Relaxed structures: In0.3125Ga0.6875As/InAs0.625P0.375 on InP(110)

Each layer is strained to the substrate's lattice, and an alloy is one quasirandom cell.

A superlattice of the two layers (As52Ga22In42P12), relaxed in r2SCAN:
128
Lattice="8.3226 0 0 0 11.77 0 0 0 33.4849" pbc="T T T"
In 8.296 0.056 1.004
Ga 4.184 5.903 0.971
As 2.082 10.307 0.966
In 4.183 0.056 1.074
As 2.097 4.527 1.06
As 6.227 4.485 1.054
Ga 8.3 5.868 1.073
As 6.238 10.223 1.106
As 0.007 1.727 3.026
As 4.257 7.298 3.01
Ga 2.104 3.083 3.062
Ga 6.227 3.064 3.091
As 8.227 7.33 3.068
In 2.098 8.788 3.072
Ga 6.222 8.773 3.075
As 4.163 1.639 3.165
In 8.293 0.035 5.042
As 2.081 4.609 4.988
Ga 4.208 0.042 5.081
As 6.242 4.508 5.104
Ga 4.191 5.929 5.057
Ga 8.293 5.933 5.083
As 6.156 10.241 5.069
As 2.183 10.366 5.165
As 4.278 1.548 7.023
As 8.215 1.634 7.094
In 2.104 3.04 7.083
Ga 6.228 3.054 7.093
As 0.005 7.397 7.085
As 4.162 7.37 7.087
Ga 2.102 8.811 7.085
Ga 6.228 8.789 7.093
In 4.197 0.034 9.15
In 8.285 0.04 9.148
As 6.227 4.482 9.117
Ga 4.191 5.924 9.116
Ga 8.291 5.928 9.114
As 2.079 10.27 9.051
As 2.092 4.584 9.206
As 6.241 10.158 9.152
As 4.161 1.642 11.241
As 0.009 1.726 11.167
Ga 2.098 3.099 11.182
Ga 6.232 3.072 11.179
As 4.264 7.296 11.156
As 8.22 7.322 11.152
In 2.096 8.784 11.193
Ga 6.226 8.772 11.178
As 2.081 4.597 13.136
As 6.156 10.279 13.143
Ga 4.207 0.055 13.158
In 8.293 0.055 13.187
As 6.244 4.484 13.224
Ga 4.199 5.919 13.191
Ga 8.286 5.929 13.167
As 2.182 10.397 13.264
As 4.277 1.493 15.138
As 4.168 7.446 15.145
As 8.32 7.49 15.085
In 2.107 2.976 15.197
Ga 6.225 2.993 15.201
Ga 2.105 8.842 15.172
Ga 6.222 8.856 15.18
As 8.217 1.579 15.29
As 6.222 4.359 17.236
In 8.303 5.935 17.227
P 6.233 10.131 17.199
As 2.084 10.175 17.228
In 4.224 11.683 17.226
As 2.095 4.432 17.35
In 4.179 5.976 17.343
In 8.254 11.673 17.295
As 4.179 1.35 19.416
As 8.301 7.315 19.446
In 6.204 8.844 19.427
As 8.299 1.351 19.474
In 2.079 2.883 19.453
In 6.237 2.942 19.46
P 4.182 7.332 19.499
In 2.117 8.794 19.474
As 2.1 4.363 21.606
P 6.217 4.364 21.577
In 8.274 5.825 21.59
In 4.205 5.906 21.618
P 2.091 10.207 21.593
P 6.227 10.205 21.594
In 8.317 11.641 21.623
In 4.162 11.668 21.588
As 4.175 1.377 23.738
In 6.232 2.954 23.698
As 8.306 7.302 23.745
In 2.122 8.778 23.701
In 6.198 8.824 23.75
As 8.302 1.383 23.752
In 2.084 2.903 23.769
P 4.176 7.302 23.76
As 2.1 4.367 25.931
As 6.219 4.356 25.917
In 8.316 5.878 25.936
In 4.165 5.952 25.936
As 2.087 10.202 25.904
P 6.226 10.196 25.91
In 4.206 11.708 25.911
In 8.268 11.687 25.912
As 4.178 1.351 28.104
As 8.3 1.357 28.09
In 2.084 2.88 28.079
In 6.232 2.938 28.126
P 4.177 7.323 28.098
As 8.306 7.325 28.112
In 2.123 8.794 28.116
In 6.197 8.842 28.079
As 2.1 4.386 30.207
P 6.217 4.399 30.207
In 4.199 5.922 30.241
In 8.32 11.623 30.232
In 8.279 5.842 30.263
P 2.093 10.173 30.254
P 6.226 10.172 30.267
In 4.16 11.653 30.267
As 8.305 1.45 32.3
In 6.237 3.02 32.337
As 4.176 1.446 32.362
In 2.081 2.981 32.402
In 2.121 8.731 32.36
In 6.202 8.753 32.403
P 4.171 7.222 32.459
As 8.314 7.215 32.5
